Relaxed structures: Fd-3m LaRu2(110) on F-43m SiGe(110)

1 cell of LaRu2(110) on 2 of SiGe(110), with [1-10] along [001]; the film is strained by +2.1% and +2.1% in the plane and −4.3% along its normal. The learned potential PET-MAD placed the film on the substrate, for up to three pairs of terminations. DFT then relaxed up to 6 Å on each side of the interface, with the rest of the substrate held and the rest of the film rigid, and the same atoms of each slab alone.

The interface (24 Ge, 4 H, 10 La, 20 Ru and 24 Si atoms), relaxed in r2SCAN+rVV10:
82
Lattice="0 5.5305 0 -7.8213 0 0 0 0 50.4" pbc="T T F"
H -7.807 0.519 7.122
H -3.897 0.519 7.122
H -5.859 3.64 7.092
H -1.949 3.64 7.092
Si -7.814 1.399 8.33
Si -3.903 1.399 8.33
Ge -5.858 2.748 8.345
Ge -1.948 2.748 8.345
Ge -7.814 0.002 10.265
Ge -3.903 0.002 10.265
Si -5.86 4.153 10.264
Si -1.95 4.153 10.264
Si -7.819 1.384 12.217
Si -3.908 1.384 12.217
Ge -5.862 2.767 12.219
Ge -1.952 2.767 12.219
Ge -3.911 0 14.173
Ge 0 0 14.173
Si -5.866 4.148 14.173
Si -1.955 4.148 14.173
Si -3.911 1.383 16.129
Si 0 1.383 16.129
Ge -5.866 2.765 16.129
Ge -1.955 2.765 16.129
Ge -3.911 0 18.084
Ge 0 0 18.084
Si -5.866 4.148 18.084
Si -1.955 4.148 18.084
Si -3.911 1.383 20.039
Si 0 1.383 20.039
Ge -5.866 2.765 20.039
Ge -1.955 2.765 20.039
Ge -3.911 0 21.994
Ge 0 0 21.994
Si -5.866 4.148 21.994
Si -1.955 4.148 21.994
Si -3.911 1.383 23.95
Si 0 1.383 23.95
Ge -5.866 2.765 23.95
Ge -1.955 2.765 23.95
Si -1.977 4.11 25.91
Si -5.824 4.213 25.851
Ge -0.013 5.508 25.915
Ge -3.876 0.053 25.966
Ge -5.802 2.808 27.735
Si -7.793 1.447 27.819
Ge -2.061 2.696 27.864
Si -3.988 1.207 28.119
Ge -2.251 4.492 29.525
Ge -6.713 0.656 29.81
Si -5.552 3.701 29.955
Ru -4.299 0.168 30.286
Si -0.436 3.52 31.046
Ru -6.274 2.136 31.621
La -1.449 0.717 31.945
Ru -6.435 4.876 31.854
La -3.458 3.344 32.227
Ru -4.63 0.666 33.14
Ru -0.451 3.43 33.392
La -7.407 0.684 34.594
Ru -2.552 1.988 34.597
Ru -2.55 4.901 34.565
La -5.54 3.454 34.673
Ru -4.579 0.686 35.783
Ru -0.733 3.457 35.854
La -1.686 0.694 37.172
Ru -6.557 2.075 37.171
La -3.616 3.458 37.176
Ru -6.561 4.839 37.172
Ru -4.574 0.68 38.399
Ru -0.696 3.455 38.473
La -7.558 0.681 39.702
La -5.564 3.445 39.707
Ru -2.725 2.087 39.97
Ru -2.726 4.814 39.968
Ru -0.817 3.439 40.981
Ru -4.525 0.68 41.071
Ru -6.731 2.226 42.309
Ru -6.727 4.662 42.308
La -1.413 0.675 42.591
La -3.904 3.447 42.686
Ru -5.182 0.675 43.363

The strained slab of Fd-3m LaRu2(110) alone (10 La and 20 Ru atoms), relaxed in r2SCAN+rVV10:
30
Lattice="0 5.5305 0 -7.8213 0 0 0 0 25.6" pbc="T T F"
Ru -5.008 0.824 6.627
La -1.15 0.843 7.383
La -3.574 3.602 7.397
Ru -6.423 2.376 7.766
Ru -6.428 4.797 7.768
Ru -4.181 0.829 8.854
Ru -0.624 3.606 8.937
Ru -2.465 2.21 9.987
Ru -2.462 4.976 9.998
La -7.282 0.834 10.332
La -5.326 3.594 10.352
Ru -0.52 3.595 11.507
Ru -4.29 0.824 11.567
La -1.453 0.823 12.848
Ru -6.324 2.204 12.847
Ru -6.328 4.968 12.847
La -3.383 3.587 12.852
Ru -4.341 0.809 14.075
Ru -0.463 3.584 14.149
La -7.325 0.81 15.378
La -5.331 3.573 15.382
Ru -2.492 2.216 15.646
Ru -2.493 4.942 15.644
Ru -4.292 0.808 16.747
Ru -0.584 3.567 16.657
Ru -6.498 2.354 17.984
Ru -6.494 4.79 17.984
La -1.18 0.804 18.267
La -3.671 3.575 18.362
Ru -4.949 0.804 19.038

The interface (24 Ge, 4 H, 10 La, 20 Ru and 24 Si atoms), relaxed in r2SCAN+rVV10:
82
Lattice="0 5.5305 0 -7.8213 0 0 0 0 50.4" pbc="T T F"
H -7.807 0.519 7.123
H -3.897 0.519 7.123
H -5.859 3.64 7.093
H -1.949 3.64 7.093
Si -7.814 1.399 8.33
Si -3.903 1.399 8.33
Ge -5.858 2.748 8.345
Ge -1.948 2.748 8.345
Ge -7.814 0.002 10.265
Ge -3.903 0.002 10.265
Si -5.86 4.153 10.264
Si -1.95 4.153 10.264
Si -7.819 1.384 12.218
Si -3.908 1.384 12.218
Ge -5.862 2.767 12.22
Ge -1.952 2.767 12.22
Ge -3.911 0 14.174
Ge 0 0 14.174
Si -5.866 4.148 14.174
Si -1.955 4.148 14.174
Si -3.911 1.383 16.129
Si 0 1.383 16.129
Ge -5.866 2.765 16.129
Ge -1.955 2.765 16.129
Ge -3.911 0 18.084
Ge 0 0 18.084
Si -5.866 4.148 18.084
Si -1.955 4.148 18.084
Si -3.911 1.383 20.04
Si 0 1.383 20.04
Ge -5.866 2.765 20.04
Ge -1.955 2.765 20.04
Ge -3.911 0 21.995
Ge 0 0 21.995
Si -5.866 4.148 21.995
Si -1.955 4.148 21.995
Si -3.911 1.383 23.95
Si 0 1.383 23.95
Ge -5.866 2.765 23.95
Ge -1.955 2.765 23.95
Si -1.956 4.219 25.821
Ge -7.778 0.019 25.929
Ge -3.958 5.499 25.875
Si -5.874 4.093 25.993
Ge -1.999 2.753 27.649
Si -3.941 1.338 27.81
Si -0.028 1.431 27.881
Ge -5.824 2.808 28.094
Si -2.149 3.902 29.694
Ge -0.613 0.338 29.907
Ge -3.986 0.326 30.015
Si -4.543 3.393 30.352
Ru -6.272 4.927 30.943
Ru -2.631 2.141 31.205
La -7.405 2.358 32.038
Ru -4.746 0.871 32.38
La -1.838 5.017 32.493
Ru -4.621 3.458 32.697
Ru -6.557 5.118 33.54
Ru -2.585 2.293 33.77
Ru -0.527 0.761 34.915
Ru -0.71 3.538 34.927
La -5.668 2.308 35.138
La -3.695 5.101 35.158
Ru -2.719 2.239 36.362
Ru -6.63 5.01 36.365
Ru -4.677 0.858 37.656
La -7.623 2.244 37.656
Ru -4.673 3.625 37.656
La -1.731 5.008 37.661
Ru -2.655 2.245 38.943
Ru -6.692 5.024 38.952
La -5.707 2.26 40.096
La -3.705 5.033 40.106
Ru -0.814 0.783 40.5
Ru -0.82 3.719 40.517
Ru -2.774 2.276 41.443
Ru -6.536 5.001 41.514
Ru -4.713 0.921 42.631
Ru -4.695 3.56 42.627
La -7.498 2.243 42.852
La -2.524 5.052 43.222

The strained slab of Fd-3m LaRu2(110) alone (10 La and 20 Ru atoms), relaxed in r2SCAN+rVV10:
30
Lattice="0 5.5305 0 -7.8213 0 0 0 0 25.6" pbc="T T F"
Ru -2.09 2.326 6.935
Ru -5.994 5.092 6.918
La -7.6 2.323 7.306
La -1.959 5.084 7.494
Ru -4.554 1.139 7.955
Ru -4.559 3.516 7.956
Ru -6.842 5.086 9.127
Ru -2.522 2.313 9.466
Ru -0.697 3.756 10.342
Ru -0.699 0.899 10.351
La -5.762 2.326 10.512
La -3.734 5.087 10.567
Ru -2.781 2.33 11.867
Ru -6.693 5.102 11.87
Ru -4.739 0.95 13.161
La -7.685 2.335 13.161
Ru -4.736 3.716 13.161
La -1.794 5.099 13.166
Ru -2.717 2.337 14.448
Ru -6.755 5.115 14.457
La -5.77 2.351 15.601
La -3.768 5.124 15.611
Ru -0.876 0.875 16.005
Ru -0.883 3.81 16.022
Ru -2.836 2.368 16.948
Ru -6.599 5.092 17.019
Ru -4.775 1.013 18.136
Ru -4.758 3.651 18.132
La -7.561 2.334 18.357
La -2.587 5.144 18.727

The interface (24 Ge, 4 H, 10 La, 20 Ru and 24 Si atoms), relaxed in r2SCAN+rVV10:
82
Lattice="0 5.5305 0 -7.8213 0 0 0 0 50.4" pbc="T T F"
H -7.807 0.519 7.237
H -3.897 0.519 7.237
H -5.859 3.64 7.207
H -1.949 3.64 7.207
Si -7.814 1.399 8.444
Si -3.903 1.399 8.444
Ge -5.858 2.748 8.459
Ge -1.948 2.748 8.459
Ge -7.814 0.002 10.379
Ge -3.903 0.002 10.379
Si -5.86 4.153 10.378
Si -1.95 4.153 10.378
Si -7.819 1.384 12.332
Si -3.908 1.384 12.332
Ge -5.862 2.767 12.334
Ge -1.952 2.767 12.334
Ge -3.911 0 14.288
Ge 0 0 14.288
Si -5.866 4.148 14.288
Si -1.955 4.148 14.288
Si -3.911 1.383 16.243
Si 0 1.383 16.243
Ge -5.866 2.765 16.243
Ge -1.955 2.765 16.243
Ge -3.911 0 18.198
Ge 0 0 18.198
Si -5.866 4.148 18.198
Si -1.955 4.148 18.198
Si -3.911 1.383 20.154
Si 0 1.383 20.154
Ge -5.866 2.765 20.154
Ge -1.955 2.765 20.154
Ge -3.911 0 22.109
Ge 0 0 22.109
Si -5.866 4.148 22.109
Si -1.955 4.148 22.109
Si -3.911 1.383 24.064
Si 0 1.383 24.064
Ge -5.866 2.765 24.064
Ge -1.955 2.765 24.064
Si -1.981 4.239 25.926
Ge -7.755 5.466 25.946
Ge -3.96 0.038 26.084
Si -5.824 4.067 26.124
Si -7.779 1.443 27.746
Ge -1.975 2.753 27.721
Si -3.863 1.359 28.135
Ge -5.88 2.827 28.278
Ge -0.357 0.289 29.748
Si -1.711 3.753 29.827
Ge -2.964 0.507 30.37
Si -7.198 3.534 30.649
Ru -1.131 2.057 31.403
La -4.067 3.365 31.715
La -5.976 0.699 31.843
Ru -1.183 4.832 32.007
Ru -6.961 3.498 33.049
Ru -3.041 0.626 33.073
Ru -4.96 2.097 34.322
Ru -4.954 4.807 34.273
La -0.09 0.739 34.431
La -2.016 3.392 34.419
Ru -3.026 0.68 35.597
Ru -6.879 3.505 35.625
La -5.921 0.709 36.967
Ru -1.045 2.09 36.963
La -3.991 3.475 36.963
Ru -1.041 4.856 36.962
Ru -2.998 0.705 38.261
Ru -6.909 3.477 38.264
La -0.057 0.708 39.665
Ru -4.945 2.082 39.728
La -2.022 3.469 39.664
Ru -4.948 4.857 39.731
Ru -3.205 0.699 40.899
Ru -6.679 3.469 40.884
Ru -1.033 2.081 42.235
Ru -1.037 4.846 42.232
La -6.116 0.704 42.666
La -3.772 3.465 42.663
Ru -2.812 0.706 43.232
Ru -7.072 3.462 43.22

The strained slab of Fd-3m LaRu2(110) alone (10 La and 20 Ru atoms), relaxed in r2SCAN+rVV10:
30
Lattice="0 5.5305 0 -7.8213 0 0 0 0 25.6" pbc="T T F"
La -6.745 0.607 6.791
La -3.747 3.149 7.021
Ru -0.982 4.796 7.443
Ru -1.094 2.173 7.53
Ru -2.976 0.481 8.373
Ru -6.764 3.474 8.665
Ru -4.938 5.034 9.444
Ru -4.987 2.001 9.469
La -0.11 0.698 9.996
La -2.12 3.408 9.953
Ru -6.92 3.498 11.105
Ru -3.139 0.664 11.151
Ru -1.063 2.122 12.445
La -4.009 3.508 12.446
Ru -1.059 4.889 12.445
La -5.939 0.742 12.45
Ru -3.015 0.738 13.743
Ru -6.927 3.509 13.746
La -0.075 0.741 15.148
La -2.039 3.502 15.146
Ru -4.963 2.115 15.211
Ru -4.966 4.89 15.213
Ru -3.223 0.732 16.381
Ru -6.697 3.502 16.367
Ru -1.05 2.113 17.718
Ru -1.055 4.878 17.715
La -6.133 0.737 18.148
La -3.79 3.498 18.145
Ru -2.83 0.739 18.714
Ru -7.09 3.494 18.702
